Relaxed structures: I-43d Sc4C3(100) on Fm-3m YN(100)

1 cell of Sc4C3(100) on 4 of YN(100), with [001] along [011]; the film is strained by −3.9% and −3.9% in the plane and +1.7% along its normal. The learned potential PET-MAD placed the film on the substrate, for up to three pairs of terminations. DFT then relaxed up to 6 Å on each side of the interface, with the rest of the substrate held and the rest of the film rigid, and the same atoms of each slab alone.

The interface (39 C, 40 N, 52 Sc and 40 Y atoms), relaxed in r2SCAN+rVV10:
171
Lattice="6.9108 0 0 0 6.9108 0 0 0 61.44" pbc="T T F"
Y 1.728 1.726 6.907
Y 5.183 1.726 6.907
N 3.451 3.452 6.945
N 6.906 3.452 6.945
Y 1.728 5.181 6.907
Y 5.183 5.181 6.907
N 3.451 6.907 6.945
N 6.906 6.907 6.945
Y 0.003 0 9.289
Y 3.459 0 9.289
N 1.723 1.727 9.271
N 5.178 1.727 9.271
Y 0.003 3.456 9.289
Y 3.459 3.456 9.289
N 1.723 5.182 9.271
N 5.178 5.182 9.271
N 0 0 11.742
N 3.455 0 11.742
Y 1.728 1.728 11.742
Y 5.183 1.728 11.742
N 0 3.455 11.742
N 3.455 3.455 11.742
Y 1.728 5.183 11.742
Y 5.183 5.183 11.742
Y 0 0 14.185
Y 3.455 0 14.185
N 1.728 1.728 14.185
N 5.183 1.728 14.185
Y 0 3.455 14.185
Y 3.455 3.455 14.185
N 1.728 5.183 14.185
N 5.183 5.183 14.185
N 0 0 16.628
N 3.455 0 16.628
Y 1.728 1.728 16.628
Y 5.183 1.728 16.628
N 0 3.455 16.628
N 3.455 3.455 16.628
Y 1.728 5.183 16.628
Y 5.183 5.183 16.628
Y 0 0 19.072
Y 3.455 0 19.072
N 1.728 1.728 19.072
N 5.183 1.728 19.072
Y 0 3.455 19.072
Y 3.455 3.455 19.072
N 1.728 5.183 19.072
N 5.183 5.183 19.072
N 0 0 21.515
N 3.455 0 21.515
Y 1.728 1.728 21.515
Y 5.183 1.728 21.515
N 0 3.455 21.515
N 3.455 3.455 21.515
Y 1.728 5.183 21.515
Y 5.183 5.183 21.515
Y 0 0 23.959
Y 3.455 0 23.959
N 1.728 1.728 23.959
N 5.183 1.728 23.959
Y 0 3.455 23.959
Y 3.455 3.455 23.959
N 1.728 5.183 23.959
N 5.183 5.183 23.959
N 0.008 0.013 26.449
Y 1.718 1.73 26.401
Y 5.195 1.723 26.37
N 3.482 3.463 26.41
Y 1.723 5.18 26.381
Y 5.198 5.187 26.418
N 3.45 6.906 26.42
N 6.899 3.459 26.462
N 1.721 1.791 28.717
Y 3.501 3.408 28.747
Y 0.002 0.031 28.844
N 5.256 5.273 28.786
Y 3.424 6.896 28.777
N 5.151 1.709 28.924
Y 0.007 3.461 28.872
N 1.75 5.157 28.861
Sc 2.268 4.921 30.939
Sc 4.62 1.606 31.074
C 3.952 3.704 31.495
C 3.137 6.872 31.638
Sc 5.114 5.584 31.805
C 6.201 1.025 32.409
Sc 1.897 2.366 32.458
C 0.785 4.327 32.482
Sc 1.004 6.588 32.496
Sc 5.699 3.095 33.181
C 3.476 2.553 33.943
Sc 3.695 0.455 34.022
Sc 3.095 4.656 33.971
C 5.157 5.373 34.257
C 1.585 6.827 34.517
Sc 6.399 0.57 34.79
Sc 0.329 4.734 34.847
C 6.75 2.657 35.42
Sc 1.968 2.227 35.801
Sc 4.639 2.91 35.939
C 2.58 4.326 36.247
C 4.163 0.799 36.303
Sc 4.718 5.657 36.647
Sc 2.001 6.404 36.649
C 6.815 6.032 37.188
Sc 6.44 1.218 37.723
Sc 0.277 3.934 37.725
C 1.632 1.783 38.1
C 5.088 3.368 38.099
Sc 3.729 1.217 38.479
Sc 2.99 3.932 38.477
C 3.358 6.03 39.013
Sc 5.457 5.663 39.552
Sc 1.261 6.401 39.551
C 6.019 0.851 39.93
C 0.697 4.303 39.932
Sc 1.262 2.201 40.306
Sc 5.456 2.949 40.308
C 3.36 2.576 40.846
Sc 3.733 0.479 41.384
Sc 2.985 4.673 41.381
C 5.087 5.238 41.759
C 1.633 6.823 41.758
Sc 6.446 0.477 42.136
Sc 0.274 4.673 42.138
C 6.814 2.575 42.672
Sc 2.002 2.208 43.211
Sc 4.716 2.945 43.21
C 4.152 0.848 43.591
C 2.563 4.306 43.589
Sc 4.718 5.657 43.965
Sc 2.001 6.404 43.967
C 6.815 6.032 44.505
Sc 6.44 1.218 45.04
Sc 0.277 3.934 45.043
C 1.632 1.783 45.418
C 5.088 3.368 45.416
Sc 3.729 1.217 45.797
Sc 2.99 3.932 45.795
C 3.358 6.03 46.331
Sc 5.457 5.663 46.87
Sc 1.261 6.401 46.869
C 6.019 0.851 47.248
C 0.697 4.303 47.25
Sc 1.262 2.201 47.624
Sc 5.456 2.949 47.626
C 3.36 2.576 48.164
Sc 3.733 0.479 48.702
Sc 2.985 4.673 48.699
C 5.047 5.219 49.023
C 1.657 6.823 49.071
Sc 0.253 4.723 49.42
Sc 6.465 0.499 49.493
C 6.867 2.611 50.012
Sc 2.037 2.171 50.531
Sc 4.769 2.967 50.535
C 4.15 0.891 50.869
C 2.657 4.265 51.013
Sc 4.699 5.684 51.264
C 6.8 5.949 51.346
Sc 1.998 6.346 51.338
Sc 0.284 3.782 52.201
Sc 6.586 0.749 52.621
Sc 3.866 1.45 52.949
C 1.671 1.645 52.89
C 5.118 3.395 52.902
Sc 2.905 4.226 53.263
C 3.956 6.252 53.645
C 0.885 5.398 53.733
Sc 5.665 4.996 54.298
Sc 2.025 0.032 54.525

The strained slab of I-43d Sc4C3(100) alone (39 C and 52 Sc atoms), relaxed in r2SCAN+rVV10:
91
Lattice="6.9108 0 0 0 6.9108 0 0 0 38.4" pbc="T T F"
Sc 2.568 4.766 7.342
Sc 4.322 1.588 7.77
C 4.249 3.781 7.947
C 3.209 6.672 8.28
Sc 5.267 5.714 8.566
C 6.144 1.003 8.938
Sc 1.106 6.576 8.931
C 0.939 4.395 9.051
Sc 1.574 2.343 9.38
Sc 5.635 3.126 9.669
C 3.483 2.572 10.438
Sc 3.105 4.693 10.445
Sc 3.702 0.492 10.616
C 5.183 5.381 10.825
C 1.597 0.001 11.016
Sc 6.417 0.584 11.293
Sc 0.381 4.786 11.354
C 6.827 2.681 11.825
Sc 2.024 2.269 12.388
Sc 4.705 2.961 12.444
C 4.217 0.851 12.85
C 2.62 4.372 12.768
Sc 4.755 5.696 13.176
Sc 2.038 6.444 13.177
C 6.852 6.071 13.716
Sc 6.477 1.257 14.251
Sc 0.314 3.974 14.254
C 1.669 1.822 14.629
C 5.125 3.408 14.627
Sc 3.766 1.257 15.007
Sc 3.028 3.972 15.006
C 3.395 6.07 15.541
Sc 5.494 5.703 16.08
Sc 1.298 6.44 16.08
C 6.056 0.89 16.458
C 0.734 4.343 16.461
Sc 1.299 2.241 16.835
Sc 5.493 2.989 16.836
C 3.397 2.616 17.375
Sc 3.77 0.519 17.913
Sc 3.022 4.713 17.91
C 5.124 5.278 18.288
C 1.67 6.863 18.286
Sc 6.483 0.516 18.665
Sc 0.311 4.712 18.666
C 6.851 2.614 19.2
Sc 2.039 2.248 19.739
Sc 4.753 2.985 19.739
C 4.189 0.887 20.119
C 2.6 4.346 20.117
Sc 4.755 5.696 20.494
Sc 2.038 6.444 20.495
C 6.852 6.071 21.034
Sc 6.477 1.257 21.569
Sc 0.314 3.974 21.572
C 1.669 1.822 21.947
C 5.125 3.408 21.945
Sc 3.766 1.257 22.325
Sc 3.028 3.972 22.324
C 3.395 6.07 22.859
Sc 5.494 5.703 23.398
Sc 1.298 6.44 23.398
C 6.056 0.89 23.776
C 0.734 4.343 23.779
Sc 1.299 2.241 24.153
Sc 5.493 2.989 24.154
C 3.397 2.616 24.693
Sc 3.77 0.519 25.231
Sc 3.022 4.713 25.228
C 5.084 5.259 25.551
C 1.694 6.863 25.599
Sc 0.29 4.762 25.949
Sc 6.502 0.538 26.022
C 6.904 2.65 26.54
Sc 2.074 2.211 27.059
Sc 4.806 3.006 27.063
C 4.187 0.93 27.397
C 2.694 4.305 27.541
Sc 4.736 5.724 27.793
C 6.837 5.989 27.874
Sc 2.035 6.386 27.866
Sc 0.322 3.822 28.729
Sc 6.623 0.789 29.149
C 1.709 1.684 29.419
C 5.155 3.434 29.43
Sc 3.903 1.49 29.477
Sc 2.942 4.266 29.791
C 3.993 6.292 30.173
C 0.922 5.437 30.262
Sc 5.702 5.036 30.827
Sc 2.062 0.072 31.053
